Relaxed structures from a DFT study of the gas-phase abstraction AlF3 + H → AlF2 + HF

They can include metastable forms and fragments. Learned potentials proposed many of the starting structures.

The products' complex (1 Al, 3 F and 1 H atoms, doublet), relaxed in ωB97X-D3(BJ):
5
pbc="F F F"
Al -0.351 -0.8 -0.475
F -0.201 0.378 1.278
F 1.149 -1.507 -0.421
F -0.399 0.756 -1.142
H -0.198 1.173 0.759
